Relaxed structures: Mn2Co4AlGe

In Mn2Co4AlGe, every Ge atom was replaced by Si or Sn. Each began in the structure of Mn2Co4AlGe, and the atoms and the lattice relaxed within its symmetry.

Mn2Co4AlGe (R-3m), spin-polarized, relaxed in optPBE-vdW (VASP):
{"group": "R-3m", "cell": {"a": 4.046, "c": 19.827}, "sites": [["Al", "3a", 0, 0, 0], ["Co", "6c", 0, 0, 0.1256], ["Co", "6c", 0, 0, 0.3758], ["Ge", "3b", 0, 0, 0.5], ["Mn", "6c", 0, 0, 0.2518]]}

Mn2Co4AlGe (R-3m), spin-polarized, relaxed in HSE06 (our DFT code) (doubtful):
{"group": "R-3m", "cell": {"a": 4.205, "c": 20.584}, "sites": [["Al", "3a", 0, 0, 0], ["Co", "6c", 0, 0, 0.1261], ["Co", "6c", 0, 0, 0.3766], ["Ge", "3b", 0, 0, 0.5], ["Mn", "6c", 0, 0, 0.2555]]}

Mn2Co4AlSi (R-3m), spin-polarized, relaxed in PBEsol (our DFT code):
{"group": "R-3m", "cell": {"a": 3.954, "c": 19.369}, "sites": [["Al", "3a", 0, 0, 0], ["Co", "6c", 0, 0, 0.1274], ["Co", "6c", 0, 0, 0.3778], ["Mn", "6c", 0, 0, 0.251], ["Si", "3b", 0, 0, 0.5]]}

Mn2Co4AlSi (R-3m), spin-polarized, relaxed in HSE06 (our DFT code) (doubtful):
{"group": "R-3m", "cell": {"a": 4.113, "c": 20.027}, "sites": [["Al", "3a", 0, 0, 0], ["Co", "6c", 0, 0, 0.1251], ["Co", "6c", 0, 0, 0.3783], ["Mn", "6c", 0, 0, 0.2457], ["Si", "3b", 0, 0, 0.5]]}

Mn2Co4AlSn (R-3m), spin-polarized, relaxed in PBEsol (our DFT code):
{"group": "R-3m", "cell": {"a": 4.072, "c": 20.05}, "sites": [["Al", "3a", 0, 0, 0], ["Co", "6c", 0, 0, 0.121], ["Co", "6c", 0, 0, 0.3722], ["Mn", "6c", 0, 0, 0.2529], ["Sn", "3b", 0, 0, 0.5]]}

Mn2Co4AlSn (R-3m), spin-polarized, relaxed in optPBE-vdW (VASP):
{"group": "R-3m", "cell": {"a": 4.134, "c": 20.38}, "sites": [["Al", "3a", 0, 0, 0], ["Co", "6c", 0, 0, 0.1206], ["Co", "6c", 0, 0, 0.372], ["Mn", "6c", 0, 0, 0.2533], ["Sn", "3b", 0, 0, 0.5]]}

Mn2Co4AlSn (R-3m), spin-polarized, relaxed in HSE06 (our DFT code) (doubtful):
{"group": "R-3m", "cell": {"a": 4.311, "c": 21.239}, "sites": [["Al", "3a", 0, 0, 0], ["Co", "6c", 0, 0, 0.1221], ["Co", "6c", 0, 0, 0.3734], ["Mn", "6c", 0, 0, 0.2557], ["Sn", "3b", 0, 0, 0.5]]}

Mn2Co4AlSn (R-3m), held on the lattice of Mn2Co4AlGe, spin-polarized, relaxed in r2SCAN (our DFT code):
{"group": "R-3m", "cell": {"a": 4.011, "c": 19.652}, "sites": [["Al", "3a", 0, 0, 0], ["Co", "6c", 0, 0, 0.1214], ["Co", "6c", 0, 0, 0.3723], ["Mn", "6c", 0, 0, 0.2527], ["Sn", "3b", 0, 0, 0.5]]}

Mn2Co4AlSn (R-3m), held on the lattice of Mn2Co4AlGe, spin-polarized, relaxed in PBEsol (our DFT code):
{"group": "R-3m", "cell": {"a": 3.987, "c": 19.535}, "sites": [["Al", "3a", 0, 0, 0], ["Co", "6c", 0, 0, 0.1211], ["Co", "6c", 0, 0, 0.372], ["Mn", "6c", 0, 0, 0.2525], ["Sn", "3b", 0, 0, 0.5]]}

Mn2Co4AlSn (R-3m), held on the lattice of Mn2Co4AlGe, spin-polarized, relaxed in HSE06 (our DFT code) (doubtful):
{"group": "R-3m", "cell": {"a": 4.207, "c": 20.582}, "sites": [["Al", "3a", 0, 0, 0], ["Co", "6c", 0, 0, 0.1205], ["Co", "6c", 0, 0, 0.3734], ["Mn", "6c", 0, 0, 0.2492], ["Sn", "3b", 0, 0, 0.5]]}
